Relaxed surfaces of AsSbIn2 (P212121)

Miller indices refer to the conventional cell with roughly a = 7.6 Å, b = 7.2 Å, c = 8.9 Å. A slab's termination, or an adsorbate's site, needn't be the most stable one. Unless it was free, the lattice is the bulk crystal's, which may come from another functional.

A (100) slab (8 As, 16 In and 8 Sb atoms), relaxed in r2SCAN+rVV10:
32
Lattice="7.186 0 0 0 8.9341 0 0 0 27.9073" pbc="T T F"
Sb 1.804 1.13 6.879
As 1.754 5.582 7.073
In 6.653 1.001 8.328
In 2.676 7.751 8.279
In 2.512 3.424 8.413
In 6.762 5.697 8.433
Sb 5.324 3.362 9.088
As 5.31 7.801 9.061
Sb 1.817 7.819 11.036
As 1.861 3.363 11.083
In 4.561 7.913 11.678
In 4.403 3.255 11.813
In 0.827 1.233 12.208
In 0.973 5.484 12.373
As 5.457 1.12 12.925
Sb 5.408 5.587 13.009
Sb 1.778 1.12 14.898
As 1.729 5.587 14.982
In 6.213 1.017 15.535
In 6.359 5.7 15.699
In 2.783 7.722 16.094
In 2.625 3.446 16.229
As 5.325 7.83 16.824
Sb 5.369 3.352 16.871
As 1.876 3.334 18.846
Sb 1.862 7.829 18.82
In 0.424 1.23 19.474
In 4.674 7.891 19.495
In 4.51 3.284 19.628
In 0.533 5.468 19.579
As 5.432 1.115 20.835
Sb 5.382 5.597 21.029

A (201) slab (12 As, 24 In and 12 Sb atoms), relaxed in r2SCAN+rVV10 with the first 18 atoms held:
48
Lattice="7.186 0 0 0 19.4345 0 0 0 24.9143" pbc="T T F"
As 5.358 7.576 10.716
As 1.828 12.421 10.684
In 0.889 14.864 10.99
Sb 1.823 0.621 11.491
In 4.338 12.659 11.523
Sb 5.363 15.271 11.666
In 2.704 3.279 11.79
In 6.297 0.828 12.251
Sb 1.77 8.27 12.375
In 0.745 10.882 12.518
Sb 5.416 3.487 12.55
In 4.482 8.677 13.05
As 1.765 15.966 13.324
As 5.421 11.121 13.357
In 2.848 18.354 13.478
In 6.441 16.408 14.077
As 1.828 4.207 14.198
As 5.358 18.796 14.23
As 1.97 1.053 7.101
Sb 1.644 8.693 7.709
Sb 5.329 4.156 7.919
In 0.74 3.135 7.984
In 4.133 1.666 8.454
Sb 1.781 16.262 8.647
In 2.954 10.915 8.736
Sb 5.523 11.954 8.938
In 0.914 18.933 9.002
In 6.579 9.378 9.256
As 1.77 4.803 9.849
As 5.498 19.289 9.802
In 2.807 7.272 9.878
In 4.103 17.067 9.913
In 6.354 5.114 10.439
In 0.934 6.705 14.574
In 3.102 14.357 14.902
In 4.36 4.336 15.084
Sb 1.751 11.897 15.051
Sb 5.339 6.993 15.164
In 0.512 2.372 15.564
In 6.148 12.231 15.752
Sb 1.688 19.286 16.015
In 4.249 0.915 16.142
Sb 5.422 14.922 16.293
In 3.132 9.905 16.514
As 1.836 7.676 16.939
As 5.562 2.959 17
In 6.652 8.734 17.038
As 5.254 10.754 17.791

A (011) slab (8 As, 16 In and 8 Sb atoms), relaxed in r2SCAN+rVV10 with the first 12 atoms held:
32
Lattice="7.6439 0 0 0 11.4654 0 0 0 25.5805" pbc="T T F"
In 3.552 2.486 10.625
As 0.973 2.011 11.367
As 2.849 7.704 11.415
In 3.93 10.047 11.91
In 0.27 7.082 12.039
Sb 4.873 3.747 12.769
Sb 6.593 9.447 12.811
In 3.714 6.217 13.441
In 7.536 2.996 13.549
Sb 1.051 5.466 14.22
Sb 2.771 11.232 14.179
In 0.108 10.632 15.08
Sb 4.514 8.015 6.983
Sb 0.716 10.614 8.088
Sb 3.003 3.978 8.291
In 7.001 8.191 8.259
In 3.439 10.105 8.423
In 3.919 6.446 9.303
In 0.625 4.07 9.711
As 6.652 6.122 9.918
As 4.769 0.224 10.012
In 7.381 11.195 10.679
In 4.12 2.135 15.011
As 6.718 1.535 15.602
As 4.779 7.084 15.706
In 3.041 9.032 15.939
In 7.474 6.879 16.416
In 0.53 3.23 17.012
As 0.778 9.189 17.191
In 4.459 4.928 17.257
As 3.073 2.749 17.359
Sb 6.917 5.134 18.599
